Relaxed structures: Pnma Mg2SiO4(100) on R-3m RbDyO2(0001)

3 cells of Mg2SiO4(100) on 8 of RbDyO2(0001), with [010] along [1-100]; the film is strained by +1.1% and −2.5% in the plane and +0.7% along its normal. The learned potential PET-MAD placed the film on the substrate, for up to three pairs of terminations. DFT then relaxed up to 6 Å on each side of the interface, with the rest of the substrate held and the rest of the film rigid, and the same atoms of each slab alone.

The interface (24 Dy, 48 Mg, 144 O, 24 Rb and 24 Si atoms), relaxed in r2SCAN+rVV10:
264
Lattice="-5.1997 -3.002 0 6.9329 -12.0081 0 0 0 53.76" pbc="T T F"
Rb 3.336 -12.085 6.861
Rb 1.603 -9.084 6.861
Rb -0.13 -6.082 6.861
Rb -1.863 -3.079 6.861
O 5.131 -13.046 8.697
O 3.398 -10.044 8.697
O 1.665 -7.042 8.697
O -0.069 -4.04 8.697
O 1.774 -12.982 8.807
O 0.041 -9.98 8.807
O -1.693 -6.978 8.807
O -3.426 -3.976 8.807
Dy 5.206 -11.001 9.791
Dy 3.473 -7.999 9.791
Dy 1.74 -4.997 9.791
Dy 0.006 -1.995 9.791
Dy 3.45 -14.016 9.939
Dy 1.717 -11.014 9.939
Dy -0.016 -8.012 9.939
Dy -1.749 -5.01 9.939
O 6.893 -12.029 11.007
O 5.16 -9.027 11.007
O 3.427 -6.024 11.007
O 1.693 -3.022 11.007
O 3.487 -11.993 11.059
O 1.754 -8.991 11.059
O 0.02 -5.989 11.059
O -1.713 -2.987 11.059
Rb 1.733 -13.009 13.106
Rb 0 -10.007 13.106
Rb 3.466 -10.007 13.106
Rb -1.733 -7.005 13.106
Rb 1.733 -7.005 13.106
Rb -3.466 -4.003 13.106
Rb 0 -4.003 13.106
Rb -1.733 -1.001 13.106
O 1.733 -11.007 15.2
O 5.2 -11.007 15.2
O 0 -8.005 15.2
O 3.466 -8.005 15.2
O -1.733 -5.003 15.2
O 1.733 -5.003 15.2
O -3.466 -2.001 15.2
O 0 -2.001 15.2
Dy 3.466 -12.008 16.344
Dy 1.733 -9.006 16.344
Dy 5.2 -9.006 16.344
Dy 0 -6.004 16.344
Dy 3.466 -6.004 16.344
Dy -1.733 -3.002 16.344
Dy 1.733 -3.002 16.344
Dy 0 0 16.344
O 1.733 -13.009 17.488
O 0 -10.007 17.488
O 3.466 -10.007 17.488
O -1.733 -7.005 17.488
O 1.733 -7.005 17.488
O -3.466 -4.003 17.488
O 0 -4.003 17.488
O -1.733 -1.001 17.488
Rb 1.733 -11.007 19.582
Rb 5.2 -11.007 19.582
Rb 0 -8.005 19.582
Rb 3.466 -8.005 19.582
Rb -1.733 -5.003 19.582
Rb 1.733 -5.003 19.582
Rb -3.466 -2.001 19.582
Rb 0 -2.001 19.582
O 0.029 -12.004 21.643
O 1.736 -8.994 21.615
O 3.467 -12.036 21.653
O -1.722 -8.973 21.653
O -3.452 -5.985 21.723
O -0.007 -5.985 21.664
O -5.167 -3.011 21.718
O -1.746 -3.017 21.706
Dy 3.495 -10.007 22.712
Dy 1.755 -6.984 22.721
Dy -0.01 -10.014 22.814
Dy 0.01 -3.985 22.811
Dy -1.717 -1 22.812
Dy 1.724 -13.025 22.875
Dy -1.745 -7.002 22.876
Dy -3.479 -4.01 22.93
O 1.758 -10.966 23.892
O 5.165 -11.004 23.895
O 0.053 -7.986 23.898
O 3.463 -8.016 23.875
O 3.495 -13.979 24.029
O -1.673 -5.005 24.013
O 1.724 -5.03 23.965
O -0.034 -2.015 23.977
Rb 1.783 -8.955 25.606
Rb 3.459 -11.83 25.756
Rb 0.125 -6.1 25.758
Rb -1.638 -3.031 25.896
Mg 1.732 -14.831 27.66
Mg -0.611 -10.795 27.7
Mg -2.922 -6.792 27.665
O -1.883 -5.256 28.042
O 0.431 -3.916 28.038
O 2.755 -13.296 28.07
O 5.09 -11.951 28.068
O 0.418 -9.26 28.085
O 2.747 -7.912 28.082
Si -0.412 -5.126 28.743
Si 4.227 -13.152 28.76
O 2.7 -10.511 28.829
Si 1.901 -9.134 28.764
O 0.382 -6.5 28.852
O -1.915 -2.517 28.876
O 0.02 -11.874 29.175
O -2.301 -7.859 29.172
O -4.598 -3.874 29.177
Mg 1.964 -12.174 29.703
Mg 4.51 -10.703 29.703
Mg -0.354 -8.162 29.71
Mg 2.189 -6.694 29.711
Mg -2.66 -4.17 29.72
Mg -0.111 -2.698 29.719
O 3.87 -12.531 30.256
O 1.555 -8.533 30.268
O -0.752 -4.532 30.253
O 1.175 -13.869 30.631
O -1.139 -9.867 30.634
O -3.45 -5.863 30.637
Si -0.338 -11.255 30.692
Si -2.65 -7.25 30.692
Si -4.959 -3.248 30.689
O 1.134 -11.198 31.386
O 4.08 -9.501 31.387
O -1.18 -7.194 31.389
O 1.769 -5.495 31.39
O -3.49 -3.191 31.391
O -0.541 -1.491 31.392
Mg 2.108 -9.483 31.979
Mg -0.203 -5.48 31.975
Mg -2.514 -1.475 31.976
Mg 0.676 -12.997 32.541
Mg -1.635 -8.994 32.543
Mg -3.947 -4.989 32.546
O 2.642 -12.989 33.148
O 4.899 -11.702 33.149
O 0.331 -8.986 33.148
O 2.588 -7.699 33.149
O -1.98 -4.983 33.148
O 0.277 -3.696 33.149
Si 3.424 -11.743 33.856
O 2.611 -10.361 33.878
Si 1.113 -7.741 33.856
O 0.3 -6.359 33.878
Si -1.198 -3.738 33.856
O -2.011 -2.356 33.878
O 0.132 -12.069 34.264
O -2.179 -8.066 34.264
O -4.49 -4.063 34.264
Mg 3.107 -14.201 34.815
Mg 5.706 -12.7 34.814
Mg 0.796 -10.198 34.815
Mg 3.395 -8.697 34.814
Mg -1.515 -6.195 34.815
Mg 1.084 -4.694 34.814
O 3.769 -12.328 35.365
O 1.458 -8.326 35.365
O -0.853 -4.323 35.365
O 1.29 -14.036 35.75
O -1.021 -10.033 35.75
O -3.332 -6.03 35.75
Si 0.475 -12.654 35.773
Si -1.836 -8.652 35.773
Si -4.147 -4.649 35.773
O 1.258 -11.41 36.483
O 4.199 -9.694 36.479
O -1.053 -7.407 36.483
O 1.889 -5.691 36.479
O -3.364 -3.404 36.483
O -0.422 -1.688 36.479
Mg 3.23 -11.406 37.087
Mg 0.919 -7.403 37.087
Mg -1.392 -3.4 37.087
Mg 1.785 -14.909 37.632
Mg -0.526 -10.906 37.632
Mg -2.837 -6.904 37.632
O 2.755 -13.197 38.24
O 5.013 -11.91 38.237
O 0.444 -9.195 38.24
O 2.701 -7.907 38.237
O -1.867 -5.192 38.24
O 0.391 -3.904 38.237
Si 4.231 -13.155 38.946
Si 1.92 -9.153 38.946
Si -0.391 -5.15 38.946
O 2.733 -10.534 38.969
O 0.422 -6.531 38.969
O -1.889 -2.529 38.969
O 0.013 -11.83 39.354
O -2.298 -7.827 39.354
O -4.609 -3.824 39.354
Mg 1.95 -12.198 39.905
Mg 4.551 -10.7 39.905
Mg -0.36 -8.195 39.905
Mg 2.24 -6.697 39.905
Mg -2.671 -4.193 39.905
Mg -0.071 -2.694 39.905
O 3.886 -12.569 40.455
O 1.575 -8.566 40.455
O -0.736 -4.564 40.455
O 1.165 -13.865 40.841
O -1.146 -9.862 40.841
O -3.457 -5.86 40.841
Si -0.333 -11.244 40.863
Si -2.644 -7.241 40.863
Si -4.955 -3.239 40.863
O 1.143 -11.203 41.57
O 4.086 -9.487 41.573
O -1.168 -7.2 41.57
O 1.775 -5.484 41.573
O -3.479 -3.197 41.57
O -0.536 -1.482 41.573
Mg 2.122 -9.499 42.172
Mg -0.189 -5.496 42.172
Mg -2.5 -1.494 42.172
Mg 0.658 -12.976 42.757
Mg -1.653 -8.973 42.757
Mg -3.964 -4.971 42.757
O 2.635 -13.001 43.298
O 4.89 -11.697 43.297
O 0.325 -8.999 43.298
O 2.579 -7.695 43.297
O -1.986 -4.996 43.298
O 0.268 -3.692 43.297
Si 3.419 -11.755 43.986
Si 1.109 -7.753 43.986
Si -1.202 -3.75 43.986
O 2.621 -10.37 44.086
O 0.31 -6.367 44.086
O -2.001 -2.364 44.086
O 0.114 -12.03 44.487
O -2.197 -8.027 44.487
O -4.508 -4.024 44.487
Mg 3.043 -14.197 45.007
Mg 5.724 -12.649 45.004
Mg 0.733 -10.195 45.007
Mg 3.413 -8.646 45.004
Mg -1.578 -6.192 45.007
Mg 1.102 -4.644 45.004
O 3.78 -12.378 45.496
O 1.469 -8.376 45.496
O -0.842 -4.373 45.496
O 1.243 -13.987 45.861
O -1.068 -9.985 45.861
O -3.379 -5.982 45.861
Si 0.451 -12.617 46.022
Si -1.86 -8.615 46.022
Si -4.171 -4.612 46.022
O 1.297 -11.394 46.685
O 4.168 -9.736 46.685
O -1.014 -7.391 46.685
O 1.857 -5.733 46.685
O -3.325 -3.388 46.685
O -0.454 -1.73 46.685
Mg 3.141 -11.272 46.896
Mg 0.83 -7.269 46.896
Mg -1.481 -3.266 46.896

The strained slab of Pnma Mg2SiO4(100) alone (48 Mg, 96 O and 24 Si atoms), relaxed in r2SCAN+rVV10:
168
Lattice="-5.1997 -3.002 0 6.9329 -12.0081 0 0 0 33.6" pbc="T T F"
Mg 1.703 -14.752 7.285
Mg -0.608 -10.75 7.285
Mg -2.919 -6.747 7.285
O 2.734 -13.219 7.455
O 5.059 -11.877 7.456
O 0.423 -9.217 7.455
O 2.748 -7.875 7.456
O -1.888 -5.214 7.455
O 0.437 -3.872 7.455
Si 4.216 -13.101 8.124
Si 1.905 -9.099 8.125
Si -0.406 -5.096 8.124
O 2.697 -10.47 8.286
O 0.385 -6.467 8.286
O -1.925 -2.465 8.286
O 0.038 -11.87 8.66
O -2.273 -7.868 8.659
O -4.584 -3.865 8.659
Mg 1.982 -12.133 9.149
Mg 4.494 -10.683 9.149
Mg -0.329 -8.13 9.149
Mg 2.183 -6.68 9.148
Mg -2.64 -4.127 9.148
Mg -0.128 -2.677 9.148
O 3.878 -12.517 9.66
O 1.567 -8.514 9.66
O -0.744 -4.511 9.66
O 1.189 -13.863 10.065
O -1.122 -9.86 10.065
O -3.432 -5.858 10.065
Si -0.322 -11.246 10.172
Si -2.634 -7.244 10.171
Si -4.945 -3.241 10.172
O 1.149 -11.185 10.856
O 4.09 -9.49 10.856
O -1.162 -7.183 10.856
O 1.779 -5.487 10.856
O -3.473 -3.18 10.856
O -0.532 -1.485 10.856
Mg 2.113 -9.458 11.402
Mg -0.199 -5.455 11.402
Mg -2.509 -1.453 11.402
Mg 0.688 -12.988 11.994
Mg -1.623 -8.986 11.994
Mg -3.933 -4.983 11.994
O 2.651 -12.976 12.588
O 4.909 -11.69 12.589
O 0.34 -8.974 12.588
O 2.598 -7.687 12.589
O -1.971 -4.971 12.588
O 0.287 -3.684 12.589
Si 3.434 -11.731 13.296
O 2.62 -10.349 13.319
Si 1.123 -7.729 13.296
O 0.309 -6.346 13.319
Si -1.188 -3.726 13.296
O -2.002 -2.344 13.319
O 0.141 -12.056 13.704
O -2.17 -8.054 13.704
O -4.481 -4.051 13.704
Mg 3.116 -14.188 14.255
Mg 5.715 -12.687 14.255
Mg 0.805 -10.186 14.255
Mg 3.404 -8.685 14.255
Mg -1.506 -6.183 14.255
Mg 1.093 -4.682 14.255
O 3.778 -12.316 14.805
O 1.467 -8.313 14.805
O -0.843 -4.311 14.805
O 1.299 -14.023 15.19
Si 0.485 -12.642 15.213
O -1.012 -10.021 15.19
Si -1.826 -8.639 15.213
O -3.323 -6.018 15.19
Si -4.137 -4.637 15.213
O 1.267 -11.397 15.923
O 4.209 -9.681 15.919
O -1.044 -7.395 15.923
O 1.898 -5.678 15.919
O -3.355 -3.392 15.923
O -0.413 -1.676 15.919
Mg 3.24 -11.393 16.527
Mg 0.929 -7.391 16.527
Mg -1.382 -3.388 16.527
Mg 1.795 -14.897 17.072
Mg -0.516 -10.894 17.072
Mg -2.827 -6.891 17.072
O 2.765 -13.185 17.68
O 5.022 -11.898 17.677
O 0.454 -9.182 17.68
O 2.711 -7.895 17.677
O -1.857 -5.18 17.68
O 0.4 -3.892 17.677
Si 4.24 -13.143 18.386
O 2.743 -10.522 18.409
Si 1.929 -9.14 18.386
O 0.432 -6.519 18.409
Si -0.382 -5.138 18.386
O -1.879 -2.516 18.409
O 0.022 -11.817 18.794
O -2.288 -7.815 18.794
O -4.599 -3.812 18.794
Mg 1.96 -12.186 19.345
Mg 4.56 -10.687 19.345
Mg -0.351 -8.183 19.345
Mg 2.249 -6.684 19.345
Mg -2.662 -4.181 19.345
Mg -0.061 -2.682 19.345
O 3.896 -12.557 19.895
O 1.585 -8.554 19.895
O -0.726 -4.551 19.895
O 1.175 -13.853 20.281
Si -0.323 -11.232 20.303
O -1.136 -9.85 20.281
Si -2.634 -7.229 20.303
O -3.447 -5.847 20.281
Si -4.945 -3.226 20.303
O 1.152 -11.19 21.01
O 4.096 -9.475 21.013
O -1.158 -7.188 21.01
O 1.785 -5.472 21.013
O -3.469 -3.185 21.01
O -0.526 -1.469 21.013
Mg 2.131 -9.487 21.612
Mg -0.18 -5.484 21.612
Mg -2.491 -1.481 21.612
Mg 0.668 -12.964 22.197
Mg -1.643 -8.961 22.197
Mg -3.954 -4.958 22.197
O 2.645 -12.989 22.738
O 4.9 -11.685 22.737
O 0.334 -8.986 22.738
O 2.589 -7.682 22.737
O -1.977 -4.984 22.738
O 0.278 -3.68 22.737
Si 3.429 -11.743 23.427
Si 1.118 -7.74 23.427
Si -1.193 -3.738 23.427
O 2.63 -10.357 23.526
O 0.319 -6.355 23.526
O -1.992 -2.352 23.526
O 0.124 -12.018 23.927
O -2.187 -8.015 23.927
O -4.498 -4.012 23.927
Mg 3.053 -14.185 24.447
Mg 5.734 -12.637 24.444
Mg 0.742 -10.182 24.447
Mg 3.423 -8.634 24.444
Mg -1.569 -6.18 24.447
Mg 1.112 -4.631 24.444
O 3.789 -12.366 24.936
O 1.478 -8.363 24.936
O -0.833 -4.361 24.936
O 1.253 -13.975 25.301
O -1.058 -9.972 25.301
O -3.369 -5.97 25.301
Si 0.46 -12.605 25.462
Si -1.85 -8.602 25.462
Si -4.161 -4.6 25.462
O 1.307 -11.381 26.125
O 4.177 -9.724 26.126
O -1.004 -7.379 26.125
O 1.867 -5.721 26.126
O -3.315 -3.376 26.125
O -0.444 -1.718 26.126
Mg 3.15 -11.259 26.336
Mg 0.839 -7.257 26.336
Mg -1.472 -3.254 26.336
